Relaxed surfaces of OsHfMo4Ca18O36 (P-3)

Miller indices refer to the conventional cell with roughly a = 9.4 Å, c = 11.0 Å. A slab's termination, or an adsorbate's site, needn't be the most stable one. Unless it was free, the lattice is the bulk crystal's, which may come from another functional.

A (11-20) slab (54 Ca, 3 Hf, 12 Mo, 108 O and 3 Os atoms), relaxed in r2SCAN with the first 84 atoms held:
180
Lattice="10.9858 0 0 0 16.2568 0 0 0 30.3888" pbc="T T F"
O 9.906 0.192 11.914
Ca 1.409 3.614 11.899
Ca 5.106 8.988 11.909
Ca 8.655 14.347 11.924
O 8.125 5.59 12.026
O 2.44 5.658 11.952
O 0.761 11.025 12.04
O 6.269 11.079 11.955
O 4.411 0.251 12.203
Ca 8.655 7.781 12.707
Ca 9.576 11.216 12.723
Ca 2.331 0.347 12.826
Ca 5.106 2.345 12.767
Ca 5.88 5.783 12.766
Ca 1.409 13.169 12.81
O 6.575 7.877 13.33
O 2.861 2.538 13.508
O 10.225 13.36 13.493
O 8.546 2.47 13.581
Ca 9.576 4.515 13.634
O 1.08 7.936 13.62
Ca 2.331 10.039 13.609
O 4.717 13.306 13.578
Ca 5.88 15.397 13.624
O 4.411 9.547 14.004
O 6.269 3.918 14.137
O 0.761 4.019 14.141
O 2.44 14.754 14.14
Ca 2.331 5.871 14.211
O 9.906 9.326 14.2
O 8.125 14.852 14.162
Ca 9.576 0.526 14.289
Ca 5.88 11.333 14.256
O 4.411 6.459 14.439
O 0.761 1.213 14.465
O 9.906 6.739 14.533
O 8.125 12.071 14.459
O 6.269 1.26 14.554
O 2.44 12.101 14.554
Mo 1.83 2.709 15.113
Mo 7.336 2.709 15.113
Os 0 8.128 15.113
Hf 5.493 8.128 15.113
Mo 3.649 13.547 15.113
Mo 9.156 13.547 15.113
O 8.546 4.156 15.672
O 1.08 9.518 15.694
O 4.717 14.997 15.672
O 2.861 4.186 15.768
O 6.575 9.798 15.787
O 10.225 15.044 15.761
Ca 1.409 15.731 15.937
Ca 5.106 4.924 15.971
O 1.08 6.931 16.026
Ca 8.655 10.386 16.015
O 2.861 1.405 16.064
O 8.546 1.502 16.086
O 10.225 12.238 16.085
O 4.717 12.339 16.089
O 6.575 6.71 16.222
Ca 5.106 0.86 16.602
O 6.269 2.95 16.648
Ca 8.655 6.218 16.617
O 9.906 8.32 16.607
Ca 1.409 11.742 16.592
O 2.44 13.787 16.645
O 0.761 2.897 16.733
O 8.125 13.719 16.719
O 4.411 8.379 16.896
Ca 9.576 3.087 17.416
Ca 8.655 15.91 17.4
Ca 1.409 5.041 17.503
Ca 2.331 8.476 17.519
Ca 5.106 10.473 17.46
Ca 5.88 13.912 17.459
O 6.575 16.006 18.023
O 10.225 5.232 18.186
O 2.861 10.667 18.201
Ca 2.331 1.91 18.302
O 4.717 5.178 18.271
Ca 5.88 7.269 18.317
O 8.546 10.599 18.274
Ca 9.576 12.643 18.327
O 1.08 16.065 18.313
O 4.682 8.427 7.672
Ca 5.195 10.407 8.228
Ca 2.643 8.469 8.312
O 4.79 5.128 8.885
Ca 5.938 7.143 8.942
O 8.588 10.599 8.92
O 3.113 10.626 9.009
O 1.161 16.015 8.967
Ca 9.711 12.494 9.144
O 4.574 1.353 9.194
Ca 2.496 1.75 9.151
O 8.368 6.618 9.245
O 6.323 11.97 9.433
O 0.841 12.1 9.418
O 10.001 1.151 9.531
O 2.519 6.604 9.476
Ca 5.84 3.185 9.589
Ca 9.595 8.662 9.59
Ca 2.249 13.962 9.605
O 0.82 9.32 9.67
O 8.088 4.019 9.758
O 4.26 14.688 9.815
O 2.606 3.828 9.945
O 6.379 9.297 9.89
O 10.013 14.754 9.887
Mo 3.644 5.366 10.316
Mo 1.86 10.814 10.414
Mo 7.364 10.814 10.417
Os 0.004 16.212 10.382
Mo 9.013 5.406 10.497
Hf 5.346 16.231 10.512
O 4.817 6.824 10.939
O 1.157 1.346 11.023
O 6.611 1.596 11.026
O 10.223 6.873 10.987
O 8.586 12.275 11.009
O 2.862 12.315 11.106
Ca 8.699 2.184 11.232
O 10.25 4.169 11.224
Ca 5.112 13.041 11.167
Ca 1.425 7.545 11.251
O 4.827 4.185 11.404
O 2.821 9.467 11.416
O 8.62 9.594 11.402
O 1.125 15.05 11.385
O 6.565 14.857 11.453
O 9.876 1.208 18.843
O 4.421 1.363 18.795
O 2.394 6.639 18.832
O 8.174 6.791 18.841
O 6.202 12.047 18.812
O 0.806 12.197 18.845
Ca 2.336 14.022 18.892
Ca 9.615 8.678 18.981
Ca 5.868 3.186 19.068
O 8.139 3.918 19.105
O 2.404 3.975 19.216
O 0.803 9.306 19.162
O 4.439 14.61 19.18
O 9.857 14.917 19.25
O 6.232 9.384 19.267
Hf 5.673 16.25 19.736
Os 0.011 0.043 19.833
Mo 3.633 5.434 19.806
Mo 9.147 5.403 19.802
Mo 7.29 10.858 19.792
Mo 1.874 10.808 19.85
O 1.019 1.487 20.327
O 4.67 6.919 20.347
O 8.421 12.355 20.3
O 6.741 1.559 20.417
Ca 8.749 2.273 20.627
O 10.192 6.901 20.558
Ca 1.439 7.608 20.627
O 2.872 12.33 20.56
Ca 5.154 13.069 20.653
O 1.058 15.083 20.691
O 10.173 4.132 20.792
O 4.653 4.248 20.792
O 2.875 9.552 20.789
O 8.534 9.649 20.802
Ca 1.31 3.748 21.089
O 6.425 14.875 21.063
O 7.879 5.555 21.21
O 9.907 0.279 21.279
O 2.421 5.659 21.315
Ca 5.097 9.049 21.298
O 0.618 11.024 21.28
O 6.262 11.089 21.324
Ca 8.616 14.483 21.303
Ca 8.343 7.684 21.836
Ca 1.101 13.139 21.892
Ca 5.799 5.782 22.007
Ca 9.508 11.334 21.96
O 10.066 13.328 22.54
O 6.341 7.765 22.587

A (10-12) slab (54 Ca, 3 Hf, 12 Mo, 108 O and 3 Os atoms), relaxed in r2SCAN:
180
Lattice="9.3859 0 0 0 19.6207 0 0 0 28.7203" pbc="T T F"
O 1.08 7.853 7.221
Ca 0.639 5.51 7.642
O 3.516 17.889 7.647
O 6.333 17.709 7.687
O 8.701 3.866 7.947
Ca 2.16 12.028 7.966
O 4.064 13.374 8.153
Ca 7.796 19.42 8.239
O 8.337 6.954 8.267
Mo 0.005 8.448 8.498
O 0.915 10.181 8.528
O 5.594 0.433 8.592
O 0.548 13.187 8.571
O 5.229 3.849 8.706
Mo 4.88 18.402 8.668
Ca 6.956 5.144 8.801
O 7.784 9.417 8.865
O 6.182 11.952 9.015
Ca 7.221 16.138 9.046
O 1.791 2.105 9.146
Ca 8.504 11.622 9.07
Ca 1.728 18.161 9.08
Ca 5.542 9.658 9.283
O 8.865 17.735 9.363
O 3.758 11.188 9.489
Ca 3.283 3.85 9.629
O 8.262 1.306 9.671
Hf 0.041 3.044 9.684
O 1.235 4.88 9.661
O 4.063 8.015 9.651
Os 4.746 12.843 9.706
O 5.725 14.396 9.92
Ca 6.158 2.258 9.983
O 5.543 17.225 10.019
O 3.646 18.829 10.064
O 0.601 8.036 10.168
Ca 2.377 9.553 10.389
O 1.552 16.325 10.4
O 7.711 3.923 10.575
O 6.275 6.619 10.574
O 3.218 13.606 10.581
Ca 0.852 14.055 10.57
Ca 3.788 15.883 10.621
O 8.426 15.508 10.888
Ca 2.419 1.027 10.995
O 3.725 5.648 11.2
O 8.673 12.323 11.159
O 4.162 2.49 11.274
Mo 4.64 7.271 11.271
Ca 7.82 8.284 11.277
Mo 9.343 17.131 11.29
Ca 1.492 6.271 11.361
O 5.699 9.069 11.426
O 5.245 12.321 11.444
O 0.974 18.774 11.369
O 0.663 2.387 11.644
Ca 8.533 0.683 11.884
Ca 7.069 13.892 11.912
O 1.58 10.909 12.031
O 7.854 17.982 12
O 6.234 1.035 12.124
O 3.028 8.072 12.057
Ca 7.009 5.116 12.25
Ca 5.464 18.385 12.153
O 8.815 6.671 12.642
O 3.97 16.708 12.561
O 8.407 9.982 12.66
O 3.746 0.287 12.836
Ca 3.198 12.608 12.764
Mo 9.376 11.683 12.864
Mo 4.764 1.86 12.952
O 5.319 6.744 13.025
Ca 6.148 10.69 12.959
O 0.953 13.328 12.954
O 0.536 16.583 12.97
O 5.719 3.547 13.242
Ca 2.339 18.122 13.358
Ca 3.884 4.904 13.532
O 1.517 5.375 13.584
O 7.778 12.397 13.623
O 6.493 15.161 13.593
Ca 0.928 3.003 13.727
Ca 2.331 9.449 13.737
O 3.183 2.745 13.78
O 4.066 10.899 13.967
O 8.49 4.547 14.146
O 8.757 1.278 14.189
Ca 7.867 16.92 14.204
O 3.598 14.164 14.289
Os 0 6.151 14.36
Hf 4.693 15.961 14.36
O 5.787 17.759 14.432
O 0.629 11.024 14.531
Ca 1.519 15.003 14.517
O 0.896 7.755 14.574
O 5.32 1.403 14.753
O 6.203 9.557 14.94
Ca 7.055 2.853 14.983
Ca 8.458 9.299 14.993
O 7.869 6.927 15.136
O 2.893 16.762 15.127
O 1.608 19.526 15.098
Ca 5.502 7.398 15.188
Ca 7.047 13.801 15.362
O 3.667 8.756 15.478
O 4.067 5.558 15.695
O 8.85 15.34 15.75
Ca 3.238 1.612 15.762
Mo 4.622 10.443 15.769
O 8.433 18.595 15.767
Mo 0.01 0.619 15.856
O 5.64 12.016 15.885
Ca 6.187 19.315 15.956
O 0.979 2.32 16.06
O 0.57 5.632 16.078
O 5.415 15.215 16.159
Ca 2.377 7.186 16.471
O 3.152 11.268 16.597
Ca 3.922 13.538 16.567
O 7.805 1.393 16.689
O 6.357 4.23 16.663
O 1.532 13.941 16.72
Ca 0.853 11.619 16.836
Ca 2.317 18.031 16.809
O 8.723 9.916 17.076
O 3.687 3.233 17.295
O 4.141 19.601 17.277
Ca 1.566 4.018 17.443
Mo 4.746 5.031 17.449
Ca 7.893 6.031 17.359
O 5.224 9.812 17.446
O 8.412 13.149 17.351
Mo 0.043 14.792 17.43
O 5.661 6.654 17.52
O 0.713 19.6 17.561
Ca 6.967 11.276 17.725
O 0.96 16.415 17.833
O 3.111 5.683 18.147
O 1.675 8.38 18.145
Ca 5.598 16.04 18.099
O 6.168 18.317 18.139
Ca 8.534 17.868 18.151
Ca 7.009 2.749 18.331
O 7.834 15.598 18.32
O 8.785 4.266 18.552
Ca 3.228 10.045 18.737
O 5.74 13.094 18.656
O 3.843 14.698 18.701
O 3.661 17.527 18.801
Hf 9.345 9.258 19.036
O 1.124 10.996 19.049
Os 4.64 19.08 19.014
O 5.323 4.287 19.069
O 8.151 7.422 19.059
Ca 6.103 8.453 19.091
O 5.628 1.114 19.231
Ca 3.843 2.644 19.437
O 0.521 14.188 19.357
Ca 0.882 0.68 19.65
O 7.594 10.197 19.574
Ca 7.658 13.762 19.64
O 3.204 0.35 19.706
Ca 2.165 15.785 19.674
O 1.602 2.885 19.855
Ca 2.43 7.158 19.919
O 4.157 8.453 20.014
O 3.792 11.87 20.128
Mo 4.506 13.521 20.052
O 8.838 18.736 20.149
O 8.471 2.121 20.192
Mo 9.381 3.854 20.222
O 1.049 5.348 20.454
Ca 1.59 12.503 20.481
O 5.322 18.549 20.568
Ca 7.226 0.274 20.754
O 0.685 8.436 20.774
O 3.053 14.214 21.033
Ca 8.747 6.792 21.079
O 5.87 14.034 21.074
O 8.306 4.449 21.5

A (10-11) slab (36 Ca, 2 Hf, 8 Mo, 72 O and 2 Os atoms), relaxed in r2SCAN with the first 51 atoms held:
120
Lattice="9.3859 0 0 4.6929 13.666 0 0 0 28.4135" pbc="T T F"
Ca 7.897 0.404 12.109
O 5.802 1.295 12.073
O 1.606 3.206 12.095
Ca 3.214 5.013 12.094
O 6.313 7.72 12.084
O 5.644 10.296 12.134
O 11.169 12.228 12.128
O 10.358 5.775 12.154
Ca 7.882 9.569 12.225
Mo 9.386 4.137 12.57
Mo 4.693 8.691 12.569
Hf 9.386 13.247 12.57
Ca 6.197 3.259 12.915
O 2.91 0.6 13.012
O 8.435 2.532 13.006
O 3.721 7.052 12.986
Ca 10.865 7.815 13.046
O 12.473 9.622 13.045
Ca 6.182 12.424 13.031
O 7.766 5.108 13.056
O 8.277 11.533 13.066
O 8.827 8.43 13.948
O 13.52 13.122 14.044
O 4.113 3.955 14.078
Ca 2.287 2.329 14.171
Ca 7.083 6.966 14.193
Ca 11.733 11.541 14.225
O 10.034 4.106 14.409
O 5.347 8.642 14.369
O 10.06 13.124 14.555
O 6.186 3.014 15.349
O 10.918 7.428 15.303
Ca 8.562 2.551 15.422
Ca 3.791 7.213 15.409
Ca 8.528 11.652 15.376
O 6.228 12.116 15.403
O 5.606 5.577 15.517
O 10.362 10.119 15.493
O 0.973 1.141 15.593
Os 4.693 3.997 15.837
Mo 9.386 8.542 15.829
Mo 4.693 13.117 15.844
O 8.413 6.852 16.081
O 3.78 2.417 16.157
O 13.103 11.541 16.181
Ca 5.595 0.78 16.265
O 3.2 4.979 16.325
Ca 10.21 5.443 16.252
O 7.851 9.543 16.27
Ca 5.55 10.007 16.297
O 7.854 0.566 16.371
O 4.043 4.34 7.506
O 8.757 8.824 7.635
Ca 2.226 3.001 7.787
Ca 6.968 7.333 7.778
O 5.37 8.608 8.032
O 9.922 4.206 8.083
O 0.896 1.206 8.736
O 6.236 3.206 8.831
O 6.204 12.296 8.783
Ca 8.484 2.845 8.941
O 10.898 7.857 8.894
O 5.741 5.893 8.99
Ca 3.849 7.344 8.961
O 10.228 10.443 9.046
Ca 8.369 11.846 9.106
Mo 4.749 4.271 9.151
Os 9.428 8.818 9.287
O 3.715 2.607 9.488
Mo 4.815 13.311 9.494
O 7.882 0.648 9.641
O 8.459 7.24 9.644
Ca 5.517 10.106 9.582
O 13.212 11.768 9.555
Ca 10.264 5.612 9.709
O 3.155 5.324 9.819
Ca 5.587 1.288 9.877
O 7.852 9.807 9.873
O 8.77 13.386 10.522
O 4.009 8.72 10.745
O 8.709 4.157 10.782
Ca 2.441 1.403 10.906
Ca 11.78 10.498 10.911
Ca 6.97 5.842 10.963
O 9.949 8.889 11.097
O 5.244 4.326 11.151
O 5.331 13.533 11.2
O 3.982 8.63 17.038
O 8.709 3.914 17.224
O 8.631 13.062 17.174
Ca 2.216 1.135 17.468
O 5.308 3.998 17.584
Ca 7.127 5.66 17.617
Ca 11.684 10.168 17.647
O 9.933 8.542 17.687
O 5.24 13.2 17.789
Ca 7.857 0.21 18.581
Ca 7.851 9.169 18.568
O 5.801 10.122 18.627
O 1.618 2.786 18.655
Ca 3.189 4.535 18.729
O 10.318 5.404 18.664
O 6.501 7.484 18.714
O 5.577 0.884 18.755
O 10.925 12.118 18.76
Mo 9.271 12.922 18.85
Hf 4.627 8.297 18.864
O 3.65 6.604 19.171
Mo 9.3 3.827 19.25
O 8.373 2.15 19.419
Ca 11.047 7.406 19.448
O 8.474 11.335 19.384
Ca 6.275 12.022 19.393
Ca 6.144 3.021 19.63
O 7.74 4.694 19.617
O 12.373 9.23 19.587
O 3.152 0.156 19.738
O 4.143 3.329 20.338
Ca 2.402 2.242 20.681
O 10.075 3.771 20.864

A (11-21) slab (54 Ca, 3 Hf, 12 Mo, 108 O and 3 Os atoms), relaxed in r2SCAN with the first 77 atoms held:
180
Lattice="14.4493 0 0 -5.3041 13.4406 0 0 0 28.8672" pbc="T T F"
O 9.315 8.556 11.754
O 3.609 10.363 11.826
O -0.444 1.75 11.86
O 7.847 6.191 12.026
Ca 8.486 1.221 12.123
Ca 3.529 8.067 12.072
O -1.231 10.972 12.183
O 7.354 12.979 12.166
Os 0 0 12.276
O 1.791 0.462 12.385
O 10.376 2.468 12.369
Ca 0.659 12.219 12.428
Ca 5.616 5.374 12.48
O 1.298 7.249 12.525
O 5.536 3.077 12.726
O 9.589 11.69 12.691
O -0.17 4.885 12.798
Ca -0.277 8.98 12.912
Mo 1.657 5.427 12.995
Ca 3.585 1.932 13.082
O 3.522 5.968 13.171
O 2.874 12.615 13.231
O -2.352 7.863 13.327
O 2.049 3.576 13.469
Ca 12.092 5.48 13.493
O 7.307 8.363 13.467
O 1.514 10.325 13.615
Ca -2.555 11.99 13.573
Mo 3.322 10.848 13.709
O 5.237 11.295 13.748
O 9.888 4.819 13.839
Ca 9.256 9.631 13.92
Ca -0.209 2.873 14.021
O -0.698 13.377 13.991
O 14.221 0.387 14.073
O 3.879 9.01 14.129
O 8.292 2.17 14.239
Ca 8.455 6.389 14.293
Hf 10.273 2.842 14.434
O 12.254 3.513 14.628
Ca 6.787 12.735 14.574
O -3.086 10.114 14.738
Ca 6.306 2.81 14.846
O 6.325 5.296 14.794
O 1.491 5.747 14.876
Ca 5.986 9.493 14.947
O 10.658 0.864 15.028
O 10.005 7.829 15.119
Mo -2.529 8.275 15.158
Ca 3.348 7.134 15.295
O -0.721 8.798 15.252
Ca 8.454 0.203 15.374
O 4.048 2.107 15.399
O 7.935 10.76 15.4
O 3.145 11.26 15.54
O -2.081 6.508 15.636
O -2.73 13.156 15.697
Ca 2.512 3.751 15.785
Mo 4.44 0.256 15.873
Ca 1.069 10.144 15.955
O 6.267 0.799 16.069
O 0.561 2.606 16.141
O 5.653 7.433 16.176
O -0.505 11.874 16.342
Ca 0.481 0.309 16.387
Ca 0.134 6.904 16.439
O 10.17 3.215 16.498
O 4.306 5.221 16.482
Os 6.097 5.683 16.591
Ca 12.06 4.462 16.744
O 7.888 6.145 16.701
O 2.023 8.151 16.685
Ca -2.737 11.057 16.796
O 7.395 12.933 16.841
O 6.541 3.933 17.007
O -2.817 8.76 17.042
O 5.927 10.568 17.114
O 2.992 8.003 6.445
O 11.771 4.557 7.521
Ca 11.392 2.416 7.856
O 7.354 5.266 7.863
O 5.985 13.394 7.88
Os 3.065 7.297 7.992
O 3.73 5.671 8.078
O 1.393 6.788 8.058
Ca 9.091 6.415 8.269
O 4.731 8.007 8.336
O 9.355 1.517 8.438
O 2.834 12.567 8.405
Ca 7.97 3.337 8.642
Mo 4.493 13.201 8.831
O 11.227 6.883 8.867
O 5.979 2.158 9.032
Ca 6.237 9.478 9.066
Mo 11.8 5.187 9.22
Ca 5.934 6.128 9.154
Ca 0.608 13.249 9.169
O 9.845 4.542 9.282
O 4.964 11.276 9.263
O -1.481 12.487 9.35
O 1.462 2.509 9.414
O -0.862 5.486 9.461
O 7.715 7.737 9.636
O 2.632 8.215 9.565
O 12.264 3.117 9.712
Ca 3.134 3.853 9.698
Ca 2.762 10.581 9.696
Ca 2.333 0.596 9.959
O -3.156 10.066 10.064
Ca 0.577 6.991 10.272
Hf -1.254 10.669 10.254
O 0.795 11.271 10.266
O 5.267 4.403 10.432
Ca -0.057 3.653 10.509
O -5.094 13.013 10.511
O 10.042 0.083 10.629
O -0.763 8.687 10.649
Ca 9.338 10.629 10.65
O 3.973 2.013 10.831
Mo 5.832 2.548 10.834
Ca -2.953 7.922 10.93
O 7.637 3.095 10.951
O 7.135 9.912 11.033
Ca 11.803 1.539 11.148
O 1.879 5.112 11.092
O 11.493 5.545 11.173
O 6.342 0.76 11.294
O 5.66 7.547 11.327
Ca 5.586 11.504 11.519
Ca 9.523 4.439 11.566
Mo 7.526 7.968 11.582
Ca 10.998 1.25 17.349
Ca 9.689 7.53 17.333
Mo 7.698 11.138 17.275
O 9.609 11.622 17.51
O -0.252 4.923 17.581
O 9.045 0.111 17.722
Ca 8.736 4.126 17.737
O 8.211 9.26 17.742
O 4.231 0.55 17.792
O 12.949 2.559 17.916
Ca 3.697 11.176 17.936
Mo 0.27 3.168 18.009
O 2.143 3.706 18.001
O 10.511 5.564 18.231
Ca 6.155 1.945 18.305
Ca 5.998 8.509 18.282
O 1.464 10.412 18.29
O 0.889 1.279 18.447
O 5.897 6.116 18.357
O 0.041 7.804 18.579
Hf 2.057 8.439 18.616
O 3.977 9.039 18.74
Ca -0.132 11.963 18.672
Ca 3.793 5.114 18.91
Ca 2.996 1.907 19.044
O 8.29 2.417 19.09
O -2.417 10.84 19.126
Ca -1.866 8.629 19.172
Ca 9.813 9.971 19.219
O 7.66 11.383 19.206
O 6.849 0.019 19.421
O 4.679 3.176 19.389
Mo 8.615 0.415 19.644
O 2.298 6.643 19.559
O 10.375 7.826 19.56
Ca -5.064 12.972 19.581
O 10.721 1.215 19.717
Ca 0.196 5.877 19.73
O 0.202 3.51 19.823
Mo 10.856 5.936 20.027
O 4.06 12.22 19.977
Ca 12.712 2.3 20.228
O 11.431 4.178 20.299
O -1.959 6.602 20.506
Ca 6.221 12.712 20.534
Ca 9.497 3.044 20.842
O 13.347 0.339 20.954
O 9.441 5.618 21.031
O 8.651 1.049 21.324
